Relaxed structures: amorphous Co65B18Ni17

A learned potential made each cell by melting and quenching, and DFT then relaxed it at 0 K.

A cell of the glass, with its volume free (B18Co64Ni17), relaxed in r2SCAN:
99
Lattice="9.9337 0 0 0 9.9337 0 0 0 9.9337" pbc="T T T"
B 5.546 7.434 0.002
Ni 4.676 0.762 0.498
Co 9.233 2.686 0.506
Co 7.049 1.492 0.686
Co 5.709 5.459 0.743
Co 9.304 5.504 0.788
Co 8.642 8.257 0.945
Ni 2.058 6.139 0.97
Co 3.906 8.308 1.14
B 3.762 4.632 1.204
Co 1.124 8.916 1.189
Co 7.309 3.797 1.33
Ni 3.283 2.604 1.366
Co 1.105 1.369 1.548
B 0.351 7.108 1.579
Co 1.093 3.808 1.655
B 7.475 5.871 1.677
B 7.182 9.527 1.845
Ni 6.348 7.664 1.888
Co 2.994 0.25 2.212
Co 8.955 0.289 2.181
Co 4.227 6.259 2.296
Ni 5.16 3.786 2.442
Co 5.349 9.857 2.493
B 9.9 8.375 2.841
Co 8.843 4.533 2.903
Co 8.612 6.879 2.955
Ni 9.451 2.32 3.081
Co 2.87 4.392 3.143
Co 0.869 5.901 3.134
Co 2.13 8.035 3.054
Ni 7.05 1.565 3.244
B 7.017 3.551 3.32
Co 6.544 5.56 3.465
Co 4.44 1.896 3.564
Co 2.077 2.097 3.616
Co 4.456 8.039 3.717
Co 0.72 0.054 3.801
B 2.819 6.334 3.779
Co 7.879 8.958 3.966
B 8.723 0.889 4.264
Co 0.728 3.814 4.348
Co 3.262 0.037 4.466
B 7.635 6.835 4.624
Co 4.433 5.626 4.745
Co 5.762 9.91 4.71
Co 5.749 3.458 4.854
Co 0.338 7.771 4.885
Co 8.2 3.493 5.013
Co 9.24 5.65 5.067
Co 3.328 3.463 5.339
Ni 1.82 5.471 5.312
Co 2.797 7.643 5.372
Ni 6.063 7.673 5.35
Co 0.179 1.845 5.502
B 2.389 1.567 5.633
Co 7.334 1.424 5.723
Co 4.695 1.571 5.966
Ni 1.572 9.637 6.038
Ni 6.82 5.466 6.071
Co 9.024 9.72 6.053
B 4.965 4.578 6.441
Co 8.308 7.547 6.373
Co 4.283 9.086 6.449
Co 9.742 4.127 6.774
B 8.607 2.509 6.914
Co 4.462 6.731 6.852
Co 6.633 9.518 6.963
Co 1.752 2.975 7.058
Co 6.507 3.112 7.138
Co 0.693 6.453 7.063
B 0.323 8.453 7.198
Co 2.916 5.181 7.311
Co 3.034 0.925 7.569
Co 4.177 3.155 7.685
Ni 0.48 0.789 7.783
Ni 2.312 8.121 7.788
Co 8.551 5.873 7.922
Co 6.374 7.423 7.852
Ni 5.497 1.202 8.311
Ni 7.952 1.279 8.295
Ni 5.749 5.084 8.309
B 9.685 2.675 8.357
Co 8.539 8.737 8.396
Co 4.504 8.876 8.739
B 1.978 6.247 8.787
Co 7.894 3.85 8.872
Co 0.645 4.606 8.95
B 3.605 2.03 9.299
Ni 3.918 6.484 9.308
Co 0.351 7.356 9.313
Co 1.549 2.278 9.388
Co 2.943 4.182 9.44
Co 2.517 0.073 9.652
Co 7.456 6.679 9.7
B 2.397 7.865 9.732
Co 6.621 9.214 9.781
Co 9.571 0.377 9.879
Co 5.365 3.169 9.88

A cell of the glass, with its volume free (B18Co66Ni17), relaxed in r2SCAN:
101
Lattice="10.0042 0 0 0 10.0042 0 0 0 10.0042" pbc="T T T"
B 3.434 3.16 0.097
Co 6.634 1.028 0.287
B 2.916 0.169 0.404
Co 2.978 6.473 0.416
Ni 4.332 8.786 0.5
Co 8.351 2.692 0.569
Co 9.497 8.629 0.596
Co 6.927 8.741 0.64
Co 8.131 6.639 0.852
Ni 5.533 6.709 0.934
Ni 1.048 0.428 0.972
Co 0.642 2.929 0.977
Co 6.973 4.477 1.125
Co 5.1 2.919 1.282
Ni 0.997 5.319 1.293
Co 8.636 0.575 1.458
Ni 2.814 1.921 1.503
Co 1.657 8.064 1.571
Co 3.253 4.405 1.825
B 5.169 4.988 1.786
Co 4.966 0.716 2.074
B 3.654 7.589 2.126
B 6.863 0.058 2.286
Co 7.053 2.308 2.436
Co 8.998 4.524 2.432
Co 9.81 7.009 2.432
Co 2.91 9.676 2.529
Co 5.496 8.374 2.623
Co 7.959 8.31 2.813
Co 6.953 6.007 2.958
Co 2.19 6.248 3.023
B 1.546 1.323 3.062
Co 9.593 2.209 3.06
Co 1.403 3.668 3.131
Ni 0.175 9.691 3.062
Co 4.626 6.199 3.349
Co 5.422 3.832 3.429
Co 3.708 2.114 3.656
B 0.423 5.436 3.653
Co 8.004 0.788 3.93
B 6.573 9.441 3.961
Ni 7.669 3.704 4.33
Co 3.199 7.86 4.332
Co 4.55 9.715 4.285
Ni 3.209 4.536 4.376
Co 0.78 7.864 4.43
Co 8.707 6.255 4.529
Co 5.897 1.761 4.58
Ni 2.003 0.004 4.692
Co 6.422 7.592 4.822
Co 8.643 8.779 5.029
Co 1.856 2.403 5.071
Co 9.951 3.993 5.166
Ni 6.072 5.271 5.192
Co 9.868 1.027 5.287
Co 1.422 5.951 5.454
Co 4.571 3.297 5.749
Co 6.479 9.92 5.895
Co 3.871 0.993 5.953
Co 7.928 2.203 6.12
Co 3.979 6.185 6.064
B 0.362 9.194 6.107
Co 4.655 8.431 6.345
Co 8.038 5.082 6.498
Co 2.248 8.248 6.486
B 7.564 8.325 6.645
Co 2.408 4.269 6.65
Co 9.657 7.158 6.732
B 2.501 2.346 7.02
Co 1.661 0.474 7.074
Co 0.423 2.491 7.069
Co 6.326 6.872 7.133
Co 8.505 0.054 7.172
Ni 5.733 1.671 7.393
Ni 5.584 4.619 7.397
Co 0.298 4.856 7.551
B 3.584 1.315 7.866
Co 2.088 6.462 7.856
B 3.683 5.224 7.974
Co 3.745 9.447 8.144
Co 3.938 3.187 8.178
Ni 8.36 3.317 8.155
Ni 0.269 8.959 8.223
B 8.815 5.941 8.269
B 7.533 1.393 8.402
Co 6.198 9.356 8.352
Co 4.391 7.102 8.537
Co 8.142 7.834 8.593
B 0.267 3.21 8.966
Co 7.023 5.517 9.016
Ni 9.602 1.231 9.1
Ni 2.002 1.911 9.122
Co 6.258 3.079 9.219
B 6.286 7.406 9.228
Co 2.025 4.441 9.315
Co 2.141 8.477 9.347
B 8.161 9.831 9.265
Co 0.372 6.78 9.414
Co 4.417 1.246 9.658
Co 4.656 4.807 9.752
Ni 9.261 4.726 9.872

A cell of the glass, with its volume free (B18Co64Ni17), relaxed in r2SCAN:
99
Lattice="9.9362 0 0 0 9.9362 0 0 0 9.9362" pbc="T T T"
Co 5.312 0.704 0.117
Co 1.377 6.377 0.239
B 2.371 4.023 0.251
Co 0.32 4.221 0.316
Co 6.472 2.873 0.548
Co 1.278 9.522 0.586
Co 6.299 5.706 0.657
Co 3.449 2.108 0.869
Co 4.529 4.106 0.859
B 9.049 5.736 0.853
B 7.866 8.553 0.912
Co 7.423 0.627 1.087
Co 4.207 7.125 1.221
Co 9.704 7.734 1.293
Co 3.477 9.658 1.287
B 9.215 9.672 1.45
Co 5.937 8.628 1.572
B 1.716 1.216 1.727
Co 9.587 1.699 1.733
Co 8.352 3.88 1.801
Co 1.629 3.253 2.065
Co 2.861 5.392 2.054
Co 7.706 6.617 2.264
Ni 2.028 7.722 2.286
Co 5.303 1.132 2.402
B 7.611 2.015 2.42
Co 0.367 5.575 2.434
Co 5.408 5.429 2.759
Ni 0.616 9.761 2.928
Co 3.931 3.266 2.953
Co 7.943 8.875 2.96
Co 6.301 3.351 3.133
B 0.889 1.866 3.297
Co 3.94 8.832 3.331
Co 2.881 1.076 3.418
B 3.705 6.797 3.357
B 5.949 9.415 3.436
B 2.307 4.298 3.651
Co 9.863 7.564 3.699
Ni 8.096 4.938 3.877
Co 5.829 7.399 3.917
Ni 8.892 2.322 3.951
Co 6.988 0.965 4.329
Co 0.518 3.989 4.257
Ni 1.834 6.174 4.337
Co 4.864 2.046 4.612
Ni 3.9 5.066 4.647
B 9.766 5.808 4.69
Co 1.844 8.726 4.689
B 6.978 8.878 4.814
Ni 9.016 9.467 4.936
Ni 0.944 1.066 5.069
Co 8.008 7.079 5.136
Co 2.616 2.903 5.163
Co 7.016 3.258 5.333
Co 6.205 5.421 5.315
Ni 5.032 9.565 5.31
Co 3.69 7.418 5.377
B 0.406 2.953 5.918
Co 0.434 7.261 6.131
Co 8.897 4.655 6.171
Co 8.714 1.772 6.376
Co 4.703 3.553 6.394
Co 3.658 1.302 6.546
Co 1.55 4.619 6.48
Co 5.966 7.617 6.46
Co 6.046 1.509 6.567
Co 7.354 9.58 6.677
Co 4.36 5.73 6.984
Co 2.406 9.109 6.95
Ni 9.91 9.672 7.022
Co 1.453 1.76 7.241
Co 8.462 7.743 7.438
B 3.988 7.76 7.361
Co 7.157 5.812 7.485
Co 2.22 6.597 7.505
Co 7.251 3.324 7.631
Ni 4.867 9.486 7.807
Co 9.871 3.426 7.979
B 9.596 1.332 8.245
Co 9.79 5.811 8.172
Co 3.003 3.302 8.302
Co 7.249 1.14 8.535
Co 5.031 2.238 8.486
B 1.121 0.157 8.599
Ni 5.503 4.514 8.65
Co 0.624 7.994 8.635
B 1.6 4.796 8.656
Ni 5.296 7.039 8.829
Ni 3.046 0.698 8.891
Ni 6.766 8.865 9.121
Co 2.977 8.151 9.239
Ni 3.443 5.578 9.337
Ni 8.026 4.617 9.4
Co 9.047 9.65 9.38
Co 8.081 6.996 9.574
Co 1.219 2.01 9.735
Co 8.694 2.389 9.725
B 4.805 8.735 9.799

A cell of the glass, with its volume free (B18Co66Ni17), relaxed in r2SCAN:
101
Lattice="9.9958 0 0 0 9.9958 0 0 0 9.9958" pbc="T T T"
Co 0.141 6.806 0.12
Co 6.875 9.877 0.182
Ni 2.791 5.61 0.39
Co 8.833 3.85 0.454
B 3.882 1.158 0.595
Co 6.917 5.393 0.553
B 5.072 6.13 0.846
Co 0.742 2.447 0.945
Co 8.801 8.853 1.034
Ni 2.108 0.346 1.208
B 8.261 6.889 1.196
Ni 2.095 7.959 1.153
B 2.387 3.874 1.307
Co 6.355 7.731 1.286
B 0.112 0.389 1.451
Co 0.705 5.006 1.46
Ni 4.456 9.437 1.478
Ni 5.601 1.62 1.596
Co 4.538 4.403 1.682
Co 8.283 1.484 1.751
Co 6.929 3.527 2.066
Ni 3.223 2.262 2.236
B 9.837 6.985 2.197
Co 3.962 6.816 2.346
Ni 8.482 5.389 2.467
Co 6.793 9.762 2.518
B 1.33 3.392 2.666
Co 6.153 5.826 2.937
Co 0.422 8.9 2.938
Co 0.982 1.334 3.056
Co 9.209 3.117 3.15
Ni 1.83 6.923 3.233
Co 8.065 7.808 3.162
Co 2.862 4.59 3.34
Co 2.791 9.265 3.3
Co 5.186 8.201 3.621
Co 4.894 0.621 3.714
Co 8.857 0.518 3.842
Co 5.046 3.553 3.774
Ni 0.451 5.185 3.763
Co 6.939 1.851 3.994
B 9.904 7.158 4.01
Co 7.38 4.182 4.317
Ni 2.936 1.585 4.595
Co 1.179 3.106 4.65
B 3.326 7.544 4.576
Co 4.552 5.923 4.736
Co 6.929 9.285 4.741
Co 0.96 0.289 5.094
B 9.412 4.228 5.054
Co 7.274 6.639 5.093
Co 9.154 8.602 5.299
Ni 2.22 5.773 5.392
Co 1.443 8.032 5.401
Co 3.546 9.422 5.489
Co 5.017 2.157 5.59
Co 9.031 2.264 5.598
Co 3.228 3.675 5.822
Co 9.744 6.248 5.777
B 7.931 0.511 5.972
Co 5.843 4.411 6.022
Co 5.442 7.965 5.955
Co 5.743 0.257 6.528
Co 8.16 4.598 6.532
Co 1.272 1.921 6.642
Co 6.995 2.46 6.795
Ni 0.708 4.251 6.765
B 4.358 5.449 6.84
Ni 3.42 7.295 6.878
Co 7.614 8.553 7
B 1.282 6.395 7.084
B 8.298 6.642 7.106
Co 9.632 0.278 7.21
Co 3.445 1.295 7.227
Co 1.906 9.37 7.308
Co 6.316 6.379 7.404
B 4.102 9.29 7.415
Co 9.903 7.82 7.636
Co 4.644 3.327 7.744
B 2.422 3.13 7.833
Co 2.691 5.134 7.877
Co 7.457 0.651 8.061
Co 9.22 2.784 8.12
Co 7.009 4.235 8.465
Co 9.225 5.36 8.489
Ni 5.658 8.685 8.461
Co 1.43 1.416 8.844
Co 2.032 7.312 8.809
B 8.729 9.122 8.847
Co 5.142 1.214 8.916
Co 4.771 5.381 8.949
Co 1.057 4.069 9.248
Co 7.897 7.345 9.184
Co 3.261 9.661 9.239
B 5.962 6.903 9.397
Co 0.805 9.158 9.498
Ni 9.249 0.913 9.674
Co 7.308 2.237 9.715
Ni 3.174 2.866 9.757
Co 5.456 3.372 9.949
Ni 4.146 7.603 9.946
